Relaxed structures: F-43m ZnS(111)B on P-3m1 La2O3(0001)

4 cells of ZnS(111)B on 4 of La2O3(0001), with [1-10] along [11-20]; the film is strained by +3.3% and +3.3% in the plane and −2.0% along its normal. The learned potential PET-MAD placed the film on the substrate, for up to three pairs of terminations. DFT then relaxed up to 6 Å on each side of the interface, with the rest of the substrate held and the rest of the film rigid, and the same atoms of each slab alone.

The interface (24 La, 36 O, 32 S and 32 Zn atoms), relaxed in r2SCAN+rVV10:
124
Lattice="7.8482 0 0 -3.9241 6.7967 0 0 0 53.76" pbc="T T F"
O -0.001 2.262 6.599
O 3.923 2.262 6.599
O -1.963 5.66 6.599
O 1.961 5.66 6.599
La 1.959 1.127 7.227
La 5.883 1.127 7.227
La -0.003 4.525 7.227
La 3.921 4.525 7.227
O 0.003 0.007 8.762
O 3.927 0.007 8.762
O -1.959 3.405 8.762
O 1.965 3.405 8.762
La -0.003 2.263 10.256
La 3.921 2.263 10.256
La -1.965 5.662 10.256
La 1.959 5.662 10.256
O 1.964 1.134 10.929
O 5.888 1.134 10.929
O 0.002 4.532 10.929
O 3.926 4.532 10.929
O 0 2.266 12.695
O 3.924 2.266 12.695
O -1.962 5.664 12.695
O 1.962 5.664 12.695
La 1.962 1.133 13.353
La 5.886 1.133 13.353
La 0 4.531 13.353
La 3.924 4.531 13.353
O 0 0 14.844
O 3.924 0 14.844
O -1.962 3.398 14.844
O 1.962 3.398 14.844
La 0 2.266 16.334
La 3.924 2.266 16.334
La -1.962 5.664 16.334
La 1.962 5.664 16.334
O 1.962 1.133 16.993
O 5.886 1.133 16.993
O 0 4.531 16.993
O 3.924 4.531 16.993
O 3.924 2.248 18.772
O 0 2.266 18.779
O -1.945 5.674 18.771
O 1.945 5.674 18.774
La 1.955 1.137 19.431
La 5.891 1.137 19.432
La -0.002 4.523 19.431
La 3.924 4.533 19.432
O 3.922 0.006 20.941
O 2.011 3.427 20.904
O 5.838 3.432 20.9
O 3.927 6.736 20.902
La 3.918 2.211 22.38
La -1.917 5.698 22.38
La 1.909 5.698 22.381
La -0.002 2.273 22.497
O 1.97 1.13 22.933
O 5.874 1.131 22.925
O -0.002 4.55 22.93
O 3.921 4.534 23.089
Zn 3.922 4.535 24.947
S -0.004 2.272 25.681
S 3.92 2.317 25.766
S -2.006 5.647 25.766
S 1.999 5.647 25.764
Zn 3.921 0.005 26.435
Zn -0.004 0.139 26.556
Zn -1.851 3.339 26.558
Zn 1.844 3.339 26.556
S 3.919 0.008 28.778
S -0.005 0.013 28.868
S -1.962 3.403 28.87
S 1.952 3.403 28.869
Zn 1.963 1.137 29.547
Zn 5.875 1.136 29.547
Zn -0.004 4.546 29.547
Zn 3.919 4.539 29.54
S 1.957 1.141 31.877
S 5.881 1.141 31.877
S -0.005 4.539 31.877
S 3.919 4.539 31.877
Zn -0.005 2.272 32.583
Zn 3.919 2.272 32.583
Zn -1.967 5.671 32.583
Zn 1.957 5.671 32.583
S -0.005 2.273 34.916
S 3.919 2.273 34.916
S -1.967 5.672 34.916
S 1.957 5.672 34.916
Zn 3.919 0.007 35.623
Zn 7.843 0.007 35.623
Zn 1.957 3.405 35.623
Zn 5.881 3.405 35.623
S -0.005 0.008 37.956
S 3.919 0.008 37.956
S -1.967 3.406 37.956
S 1.957 3.406 37.956
Zn 1.957 1.14 38.662
Zn 5.881 1.14 38.662
Zn -0.005 4.538 38.662
Zn 3.919 4.538 38.662
S 1.957 1.141 40.995
S 5.881 1.141 40.995
S -0.005 4.539 40.995
S 3.919 4.539 40.995
Zn -0.005 2.272 41.702
Zn 3.919 2.272 41.702
Zn -1.967 5.671 41.702
Zn 1.957 5.671 41.702
S -0.007 2.277 44.03
S 3.917 2.274 44.031
S -1.969 5.672 44.03
S 1.953 5.672 44.03
Zn 7.841 0.01 44.695
Zn -1.958 3.415 44.784
Zn 1.945 3.414 44.785
Zn -0.007 6.792 44.785
S 7.837 0.012 47.077
S -1.893 3.457 47.109
S 1.873 3.457 47.109
S -0.011 6.719 47.109
Zn 2.066 1.213 47.189
Zn 5.758 1.212 47.19
Zn 3.913 4.41 47.192

The strained slab of F-43m ZnS(111)B alone (32 S and 32 Zn atoms), relaxed in r2SCAN+rVV10:
64
Lattice="7.8482 0 0 -3.9241 6.7967 0 0 0 35.84" pbc="T T F"
Zn 3.917 4.543 6.852
S -0.006 2.277 7.467
S 3.918 2.367 7.551
S -2.047 5.631 7.551
S 2.033 5.631 7.552
Zn 3.917 0.012 8.141
Zn -0.007 0.187 8.387
Zn -1.817 3.323 8.386
Zn 1.804 3.322 8.387
S 3.917 0.011 10.511
S -0.007 0.014 10.69
S -1.965 3.407 10.69
S 1.952 3.407 10.69
Zn 1.969 1.135 11.345
Zn 5.866 1.136 11.345
Zn 3.917 4.541 11.345
Zn -0.006 4.557 11.345
S 1.955 1.14 13.678
S 5.879 1.14 13.678
S -0.007 4.538 13.678
S 3.917 4.538 13.678
Zn -0.007 2.272 14.385
Zn 3.917 2.272 14.385
Zn -1.969 5.67 14.385
Zn 1.955 5.67 14.385
S -0.007 2.273 16.718
S 3.917 2.273 16.718
S -1.969 5.671 16.718
S 1.955 5.671 16.718
Zn 3.917 0.006 17.424
Zn 7.841 0.006 17.424
Zn 1.955 3.405 17.424
Zn 5.879 3.405 17.424
S 3.917 0.007 19.758
S 7.841 0.007 19.758
S 1.955 3.405 19.758
S 5.879 3.405 19.758
Zn 1.955 1.139 20.464
Zn 5.879 1.139 20.464
Zn -0.007 4.537 20.464
Zn 3.917 4.537 20.464
S 1.955 1.14 22.797
S 5.879 1.14 22.797
S -0.007 4.538 22.797
S 3.917 4.538 22.797
Zn -0.007 2.272 23.503
Zn 3.917 2.272 23.503
Zn -1.969 5.67 23.503
Zn 1.955 5.67 23.503
S -0.009 2.277 25.831
S 3.915 2.274 25.833
S -1.97 5.672 25.832
S 1.951 5.671 25.832
Zn 7.839 0.01 26.496
Zn -1.96 3.414 26.586
Zn 1.943 3.413 26.586
Zn -0.009 6.791 26.587
S 7.835 0.011 28.878
S -1.895 3.456 28.91
S 1.871 3.457 28.911
S -0.013 6.719 28.91
Zn 2.064 1.212 28.991
Zn 5.756 1.211 28.991
Zn 3.911 4.409 28.994

The interface (24 La, 36 O, 32 S and 32 Zn atoms), relaxed in r2SCAN+rVV10:
124
Lattice="7.8482 0 0 -3.9241 6.7967 0 0 0 56" pbc="T T F"
O -0.001 2.262 6.68
O 3.923 2.262 6.68
O -1.963 5.66 6.68
O 1.961 5.66 6.68
La 1.959 1.127 7.308
La 5.883 1.127 7.308
La -0.003 4.525 7.308
La 3.921 4.525 7.308
O 0.003 0.007 8.843
O 3.927 0.007 8.843
O -1.959 3.405 8.843
O 1.965 3.405 8.843
La -0.003 2.263 10.337
La 3.921 2.263 10.337
La -1.965 5.662 10.337
La 1.959 5.662 10.337
O 1.964 1.134 11.01
O 5.888 1.134 11.01
O 0.002 4.532 11.01
O 3.926 4.532 11.01
O 0 2.266 12.776
O 3.924 2.266 12.776
O -1.962 5.664 12.776
O 1.962 5.664 12.776
La 1.962 1.133 13.434
La 5.886 1.133 13.434
La 0 4.531 13.434
La 3.924 4.531 13.434
O 0 0 14.925
O 3.924 0 14.925
O -1.962 3.398 14.925
O 1.962 3.398 14.925
La 0 2.266 16.416
La 3.924 2.266 16.416
La -1.962 5.664 16.416
La 1.962 5.664 16.416
O 1.962 1.133 17.074
O 5.886 1.133 17.074
O 0 4.531 17.074
O 3.924 4.531 17.074
O 0.001 2.265 18.851
O 3.924 2.267 18.871
O -1.965 5.665 18.866
O 1.965 5.664 18.863
La 1.957 1.134 19.518
La 5.891 1.133 19.518
La 0.001 4.528 19.517
La 3.923 4.534 19.536
O -0.004 0.03 20.995
O -1.929 3.387 21.002
O 1.93 3.391 20.999
O 0.004 6.787 21.052
La 0 2.268 22.464
La 3.926 2.256 22.535
La -1.949 5.667 22.538
La 1.951 5.669 22.539
O 3.925 4.531 23.061
O 1.938 1.149 23.173
O 5.911 1.151 23.183
O 0 4.499 23.201
S 3.921 2.341 25.663
S -2.025 5.644 25.664
S 2.023 5.642 25.664
Zn 2.352 0.917 26.404
Zn 5.495 0.918 26.395
Zn -0.001 4.989 26.38
Zn 3.924 4.539 26.454
S 1.941 1.155 28.691
S 5.907 1.156 28.687
S -0.001 4.517 28.679
S 3.924 4.541 28.782
Zn 3.925 0.008 29.426
Zn 7.847 -0.001 29.415
Zn -1.969 3.415 29.415
Zn 1.969 3.416 29.415
S 0 0.011 31.75
S 3.924 0.011 31.75
S -1.962 3.409 31.75
S 1.962 3.409 31.75
Zn 0.001 2.276 32.456
Zn 3.925 2.276 32.456
Zn -1.961 5.675 32.456
Zn 1.963 5.675 32.456
S 0 2.277 34.789
S 3.924 2.277 34.789
S -1.962 5.675 34.789
S 1.962 5.675 34.789
Zn 1.963 1.143 35.496
Zn 5.887 1.143 35.496
Zn 0.001 4.542 35.496
Zn 3.925 4.542 35.496
S 1.962 1.144 37.829
S 5.886 1.144 37.829
S 0 4.542 37.829
S 3.924 4.542 37.829
Zn 0.001 0.011 38.535
Zn 3.925 0.011 38.535
Zn -1.961 3.409 38.535
Zn 1.963 3.409 38.535
S 0 0.011 40.869
S 3.924 0.011 40.869
S -1.962 3.409 40.869
S 1.962 3.409 40.869
Zn 0.001 2.276 41.575
Zn 3.925 2.276 41.575
Zn -1.961 5.675 41.575
Zn 1.963 5.675 41.575
S -0.005 2.331 43.915
S 3.92 2.275 43.88
S -1.915 5.646 43.914
S 1.913 5.647 43.914
Zn 1.946 1.135 44.51
Zn 5.893 1.137 44.509
Zn 3.923 4.556 44.506
Zn 0 4.541 44.946
S 1.914 1.121 46.828
S 5.92 1.119 46.826
S 3.919 4.591 46.822
Zn -0.005 0.011 46.985
S -0.003 4.539 47.357
Zn 3.916 0.317 47.823
Zn 2.204 3.27 47.808
Zn 5.615 3.258 47.813
S 3.911 2.283 49.209

The strained slab of F-43m ZnS(111)B alone (32 S and 32 Zn atoms), relaxed in r2SCAN+rVV10:
64
Lattice="7.8482 0 0 -3.9241 6.7967 0 0 0 38.4" pbc="T T F"
S 3.926 2.315 7.375
S -1.991 5.66 7.375
S 1.994 5.66 7.375
Zn 3.926 4.546 8.196
Zn 2.408 0.89 8.25
Zn 5.444 0.891 8.251
Zn 0.002 5.056 8.251
S 1.948 1.152 10.511
S 5.906 1.152 10.512
S 0.003 4.521 10.511
S 3.927 4.541 10.545
Zn 3.927 0.009 11.248
Zn 1.986 3.419 11.222
Zn 5.869 3.419 11.222
Zn 3.927 6.782 11.222
S 0.006 0.003 13.56
S 3.93 0.003 13.56
S -1.956 3.401 13.56
S 1.968 3.401 13.56
Zn 0.007 2.268 14.266
Zn 3.931 2.268 14.266
Zn -1.955 5.666 14.266
Zn 1.969 5.666 14.266
S 0.006 2.268 16.599
S 3.93 2.268 16.599
S -1.956 5.667 16.599
S 1.968 5.667 16.599
Zn 1.969 1.135 17.306
Zn 5.893 1.135 17.306
Zn 0.007 4.533 17.306
Zn 3.931 4.533 17.306
S 1.968 1.135 19.639
S 5.892 1.135 19.639
S 0.006 4.534 19.639
S 3.93 4.534 19.639
Zn 0.007 0.002 20.345
Zn 3.931 0.002 20.345
Zn -1.955 3.401 20.345
Zn 1.969 3.401 20.345
S 0.006 0.003 22.679
S 3.93 0.003 22.679
S -1.956 3.401 22.679
S 1.968 3.401 22.679
Zn 0.007 2.268 23.385
Zn 3.931 2.268 23.385
Zn -1.955 5.666 23.385
Zn 1.969 5.666 23.385
S 0.001 2.323 25.725
S 3.926 2.267 25.69
S -1.909 5.637 25.723
S 1.919 5.639 25.724
Zn 1.952 1.127 26.32
Zn 5.899 1.129 26.319
Zn 3.929 4.547 26.316
Zn 0.005 4.533 26.756
S 1.92 1.112 28.637
S 5.926 1.11 28.636
S 3.925 4.582 28.632
Zn 0.001 0.002 28.795
S 0.003 4.531 29.167
Zn 3.922 0.309 29.632
Zn 5.621 3.249 29.623
Zn 2.21 3.261 29.618
S 3.917 2.275 31.019
